Relaxed structures from a DFT study of HCl adsorbed on hydroxylated α-Al2O3(0001), with 5.1 terminal OH and 5.1 bridging OH per nm²

They can include metastable forms and reference structures, such as a clean host or a free molecule. Learned potentials proposed many of the starting structures, and made any amorphous part.

A slab (Al56ClH29O98), relaxed in r2SCAN+rVV10 with the first 56 atoms held:
184
Lattice="12.5758 0 0 -6.2879 10.891 0 0 0 29" pbc="T T F"
H 12.078 0.426 5.001
H 7.579 1.984 5.002
H 3.086 3.545 5.004
H -1.402 5.098 5.001
H 6.686 6.653 5.001
H 2.189 8.203 5
H -2.3 9.76 5
O 7.993 1.371 5.608
O 3.509 2.935 5.607
O -0.982 4.489 5.608
O 7.103 6.043 5.608
O 2.608 7.595 5.608
O -1.886 9.149 5.608
O 6.199 10.703 5.608
H 1.772 1.181 7.071
H 9.855 2.739 7.071
H 5.361 4.297 7.069
H 0.868 5.855 7.068
H -3.622 7.409 7.069
H 4.464 8.963 7.069
H -0.028 10.52 7.068
Al 7.934 1.521 7.303
Al 3.443 3.078 7.303
Al -1.048 4.633 7.303
Al 7.036 6.189 7.303
Al 2.545 7.744 7.303
Al -1.947 9.3 7.302
Al 6.138 10.855 7.303
O 1.209 1.086 7.858
O 9.293 2.642 7.858
O 4.803 4.198 7.859
O 0.311 5.755 7.858
O -4.18 7.31 7.858
O 3.904 8.866 7.857
O -0.588 10.422 7.856
O 10.981 0.625 8.012
O 3.784 1.529 8.037
O 6.489 2.181 8.012
O -0.707 3.085 8.038
O 1.997 3.737 8.011
O 7.378 4.64 8.038
O -2.493 5.293 8.012
O 2.887 6.196 8.038
O 5.591 6.848 8.012
O -1.605 7.752 8.038
O 1.1 8.405 8.012
O 6.479 9.307 8.038
O -3.392 9.96 8.012
O 1.988 10.864 8.038
Al 5.336 1.127 8.858
Al 0.845 2.683 8.858
Al 8.929 4.239 8.858
Al 4.438 5.795 8.858
Al -0.054 7.351 8.858
Al -4.545 8.906 8.858
Al 3.539 10.462 8.858
Al 2.733 0.522 9.203
Al 10.813 2.076 9.201
Al 6.325 3.632 9.204
Al 1.836 5.189 9.204
Al -2.659 6.745 9.202
Al 5.428 8.297 9.205
Al 0.936 9.857 9.202
O 4.3 0.08 10.098
O 6.743 0.544 10.119
O 9.606 0.959 10.133
O -0.187 1.637 10.101
O 2.255 2.108 10.133
O 5.111 2.52 10.135
O 7.896 3.195 10.092
O 10.343 3.667 10.123
O 0.624 4.076 10.143
O 3.405 4.746 10.105
O 5.846 5.216 10.131
O 8.711 5.636 10.141
O -1.087 6.305 10.101
O 1.356 6.77 10.132
O 4.219 7.187 10.142
O 7.002 7.857 10.104
O -3.135 8.329 10.132
O -0.274 8.741 10.141
O 2.508 9.411 10.097
O 4.95 9.881 10.128
O -4.765 10.302 10.142
Al 12.558 0.002 10.947
Al -0.916 4.676 10.948
Al 8.063 1.56 10.957
Al 3.587 3.118 10.962
Al 7.171 6.221 10.963
Al 2.683 7.781 10.956
Al -1.811 9.343 10.956
Al 5.403 1.037 11.46
Al 0.917 2.588 11.453
Al 8.985 4.145 11.452
Al 4.517 5.685 11.476
Al 0.014 7.261 11.464
Al -4.472 8.807 11.463
Al 3.601 10.367 11.457
O 8.361 0.074 12.275
O 11.227 0.486 12.28
O 1.09 0.968 12.338
O 3.857 1.63 12.279
O 6.714 2.029 12.267
O 9.19 2.502 12.258
O -0.618 3.184 12.286
O 2.226 3.602 12.305
O 4.693 4.064 12.341
O 7.464 4.762 12.279
O -2.263 5.155 12.3
O 0.185 5.623 12.322
O 2.972 6.3 12.281
O 5.83 6.721 12.295
O 8.279 7.187 12.341
O -1.524 7.849 12.284
O 1.343 8.27 12.29
O 3.78 8.74 12.324
O 6.564 9.408 12.276
O -3.155 9.823 12.293
O -0.714 10.29 12.306
Al 2.675 0.509 13.226
Al 10.718 2.071 13.169
Al 1.76 5.199 13.213
Al -2.73 6.746 13.24
Al 5.347 8.296 13.215
Al 0.86 9.867 13.205
Al 6.308 3.592 13.332
Al 3.656 3.032 13.549
Al -0.866 4.59 13.546
Al 6.34 10.791 13.54
Al 8.113 1.505 13.565
Al 7.235 6.141 13.56
Al 2.743 7.699 13.561
Al -1.734 9.257 13.556
O 6.992 0.396 14.406
O 9.695 1.073 14.356
O 2.497 1.977 14.434
O 5.149 2.624 14.417
O 7.722 3.03 14.424
O -2.007 3.524 14.408
O 0.684 4.191 14.407
O 6.086 5.114 14.433
O 8.787 5.725 14.434
O 1.584 6.643 14.411
O 4.296 7.294 14.392
O -2.888 8.204 14.422
O -0.182 8.845 14.366
O 5.186 9.751 14.403
O -4.689 10.411 14.387
O 3.259 4.636 14.543
O -2.089 10.861 14.543
O -0.327 1.49 14.582
O -1.21 6.173 14.559
O 6.884 7.746 14.572
O 2.394 9.284 14.589
Al 8.992 4.062 14.927
Al 1.015 2.611 14.987
Al 5.591 1.113 15.143
Al 4.627 5.741 15.118
Al 0.138 7.309 15.123
Al -4.334 8.868 15.122
Al 3.739 10.423 15.101
H 11.611 1.414 15.312
H 2.706 4.568 15.336
H 6.308 7.649 15.348
H -1.741 6.02 15.357
H 1.796 9.204 15.35
H -2.594 10.743 15.364
O 5.409 1.085 16.845
O 0.968 2.74 16.794
O 8.98 3.89 16.77
O 4.488 5.821 16.818
O 0.066 7.541 16.806
O -4.389 9.041 16.82
O 3.77 10.699 16.79
H 8.567 3.083 17.103
H 0.248 3.381 17.242
H 9.878 4.026 17.236
H 5.755 0.366 17.374
H 1.292 2.082 17.417
H 4.912 5.191 17.399
H 0.125 6.82 17.435
H -3.897 8.482 17.419
H 4.109 10.061 17.416
Cl -0.972 4.519 17.813

A slab (Al56ClH29O98), relaxed in r2SCAN+rVV10 with the first 56 atoms held:
184
Lattice="12.5758 0 0 -6.2879 10.891 0 0 0 29" pbc="T T F"
H 12.078 0.426 5.001
H 7.579 1.984 5.002
H 3.086 3.545 5.004
H -1.402 5.098 5.001
H 6.686 6.653 5.001
H 2.189 8.203 5
H -2.3 9.76 5
O 7.993 1.371 5.608
O 3.509 2.935 5.607
O -0.982 4.489 5.608
O 7.103 6.043 5.608
O 2.608 7.595 5.608
O -1.886 9.149 5.608
O 6.199 10.703 5.608
H 1.772 1.181 7.071
H 9.855 2.739 7.071
H 5.361 4.297 7.069
H 0.868 5.855 7.068
H -3.622 7.409 7.069
H 4.464 8.963 7.069
H -0.028 10.52 7.068
Al 7.934 1.521 7.303
Al 3.443 3.078 7.303
Al -1.048 4.633 7.303
Al 7.036 6.189 7.303
Al 2.545 7.744 7.303
Al -1.947 9.3 7.302
Al 6.138 10.855 7.303
O 1.209 1.086 7.858
O 9.293 2.642 7.858
O 4.803 4.198 7.859
O 0.311 5.755 7.858
O -4.18 7.31 7.858
O 3.904 8.866 7.857
O -0.588 10.422 7.856
O 10.981 0.625 8.012
O 3.784 1.529 8.037
O 6.489 2.181 8.012
O -0.707 3.085 8.038
O 1.997 3.737 8.011
O 7.378 4.64 8.038
O -2.493 5.293 8.012
O 2.887 6.196 8.038
O 5.591 6.848 8.012
O -1.605 7.752 8.038
O 1.1 8.405 8.012
O 6.479 9.307 8.038
O -3.392 9.96 8.012
O 1.988 10.864 8.038
Al 5.336 1.127 8.858
Al 0.845 2.683 8.858
Al 8.929 4.239 8.858
Al 4.438 5.795 8.858
Al -0.054 7.351 8.858
Al -4.545 8.906 8.858
Al 3.539 10.462 8.858
Al 2.73 0.522 9.203
Al 10.819 2.076 9.203
Al 6.324 3.632 9.204
Al 1.831 5.189 9.201
Al -2.657 6.747 9.205
Al 5.427 8.299 9.198
Al 0.932 9.855 9.201
O 4.302 0.083 10.101
O 6.742 0.548 10.126
O 9.601 0.971 10.134
O -0.192 1.64 10.105
O 2.251 2.103 10.117
O 5.112 2.518 10.139
O 7.903 3.192 10.106
O 10.342 3.665 10.139
O 0.618 4.076 10.139
O 3.404 4.752 10.091
O 5.853 5.22 10.122
O -1.092 6.303 10.111
O 1.351 6.774 10.126
O 4.217 7.188 10.137
O 7.001 7.858 10.095
O -3.133 8.33 10.134
O -0.277 8.745 10.141
O 2.505 9.413 10.099
O 4.947 9.875 10.113
O -4.765 10.293 10.134
O 8.717 5.63 10.15
Al 8.065 1.553 10.946
Al 3.562 3.119 10.944
Al 7.173 6.234 10.946
Al -0.904 4.673 10.954
Al 2.676 7.776 10.957
Al -1.813 9.347 10.961
Al 6.275 10.886 10.95
Al 4.5 5.705 11.448
Al 3.599 10.349 11.442
Al 5.395 1.04 11.463
Al 0.908 2.58 11.483
Al 9.007 4.142 11.47
Al 0.018 7.262 11.469
Al -4.469 8.823 11.469
O 11.208 0.449 12.232
O 8.363 0.089 12.267
O 1.105 0.937 12.286
O 3.861 1.636 12.29
O 6.744 2.058 12.277
O -0.648 3.203 12.308
O 2.22 3.593 12.267
O 4.694 4.067 12.271
O 7.467 4.746 12.283
O 0.206 5.633 12.324
O 2.971 6.315 12.271
O 5.826 6.714 12.282
O 8.275 7.183 12.322
O -1.524 7.859 12.285
O 1.337 8.285 12.288
O 3.785 8.734 12.318
O 6.568 9.403 12.281
O -3.151 9.837 12.304
O -0.71 10.305 12.322
O 9.211 2.544 12.372
O -2.257 5.138 12.355
Al 10.797 1.959 13.189
Al 6.242 3.64 13.185
Al -2.735 6.762 13.233
Al 5.351 8.3 13.221
Al 0.863 9.868 13.225
Al 2.636 0.563 13.261
Al 1.815 5.189 13.275
Al 8.138 1.484 13.546
Al 3.649 3.056 13.531
Al -0.804 4.622 13.535
Al 7.208 6.153 13.539
Al 2.752 7.72 13.556
Al -1.755 9.271 13.558
Al -6.217 10.812 13.564
O -0.387 1.489 14.33
O 6.977 0.438 14.395
O 9.663 1.101 14.39
O 5.212 2.639 14.356
O 0.669 4.261 14.443
O 6.065 5.092 14.402
O 8.757 5.76 14.405
O 1.601 6.694 14.423
O 4.292 7.259 14.402
O -2.903 8.211 14.42
O -0.202 8.872 14.391
O 5.189 9.742 14.406
O -4.677 10.407 14.407
O 2.517 2.021 14.482
O 3.177 4.554 14.463
O -1.227 6.214 14.536
O 6.856 7.739 14.537
O 2.399 9.332 14.537
O 7.759 3.074 14.584
O -1.979 3.625 14.638
O -2.112 10.864 14.583
Al 4.495 5.615 14.992
Al 5.534 1.098 15.105
Al 0.143 7.323 15.112
Al -4.361 8.849 15.124
Al 3.776 10.458 15.123
Al 8.979 4.26 15.205
H -0.439 1.533 15.297
H 7.143 2.938 15.325
H -1.754 6.12 15.346
H 6.264 7.634 15.297
H -1.457 3.296 15.403
Al 1.694 3.255 15.429
H 1.881 9.224 15.35
H -2.698 10.78 15.354
O 5.555 1.315 16.8
O 4.447 5.436 16.755
O -0.029 7.37 16.81
O -4.481 8.877 16.826
O 3.568 10.46 16.816
O 2.66 3.768 16.908
O 8.943 4.352 16.896
H 3.474 4.463 16.936
Cl 0.085 2.59 16.957
H 5.262 5.215 17.212
H 5.993 0.698 17.385
H 0.439 6.792 17.409
H -3.96 8.309 17.392
H 4.174 10.047 17.428
H 9.219 3.673 17.511
H 2.357 3.497 17.778
